Computed properties of Ta3Hf4 (I4/mmm)

Ta3Hf4 was built from Ta3Nb4 (I4/mmm; itself a constructed crystal) by replacing Nb by Hf.

PBEsol: plane-wave DFT (our DFT code), gave the structure
HSE06: hybrid DFT (our DFT code), relaxed for itself
MACE-MPA-0: machine-learned potential, relaxed for itself
MVS: meta-GGA DFT (VASP), at the PBEsol geometry

Computing times, on virtual CPUs of a shared AMD EPYC server
Method | k-points | One run
PBEsol (our DFT code) | 11×11×11 | 85 s on 1 CPU
MVS (VASP) | 11×11×11 | not given
r2SCAN (our DFT code) | 11×11×11 | 91 s on 1 CPU
HSE06 (our DFT code) | 9×9×9 | 88 s on 16 CPUs
MACE-MPA-0 | n/a | under 1 s on 1 CPU
One run is the wall time to compute the 7-atom cell from scratch, at fixed geometry with those k-points, plus any analysis of its bands, orbitals and charges, which differs between methods.

A machine-learned potential finds that this structure, once disturbed, distorts and gains at least 29 meV per atom. HSE06 tends to make a metal's bands too wide and its moments too large, so a GGA is often nearer to measurement. MVS is the meta-GGA “made very simple”, a forerunner of SCAN. The density of states is a broadened average over interpolated bands, and can be 20% or more from the value at the Fermi level itself.

The crystal is tetragonal (I4/mmm). Its primitive cell in POSCAR format:
Ta3Hf4
1.0
0 -3.572 0
-3.572 0 0
1.786 -1.786 -10.8147
Hf Ta
4 3
Direct
0.2906 0.7094 0.4188
0.7094 0.2906 0.5812
0.4303 0.5697 0.1393
0.5697 0.4303 0.8607
0 0 0
0.1384 0.8616 0.7233
0.8616 0.1384 0.2767

Property | PBEsol | HSE06 | MACE-MPA-0 | MVS
Formation energy (eV/atom) | 0.186 | 0.247 | 0.157 | n/a
Volume per atom (Å³) | 19.71 | 20.74 | 20.51 | n/a
Bulk modulus (GPa) | 135 | n/a | 126 | n/a
Density of states at E_F (states/eV per atom) | 1.67 | 1.21 | n/a | 1.45
Shear modulus (GPa) | 36 | n/a | 30 | n/a
Debye temperature from elasticity (K) | 193 | n/a | 176 | n/a
Highest phonon at Γ (cm⁻¹) | 151 | n/a | 126 | n/a

It has no band gap in PBEsol, and the states at the Fermi level are mainly Hf d and Ta d. It has none in HSE06 either.

At 0 K, PBEsol finds no imaginary vibration at the zone centre, though MACE-MPA-0 finds it unstable, with imaginary vibration in a supercell of 28 atoms (down to 31i cm⁻¹). In PBEsol it is unstable against its elements.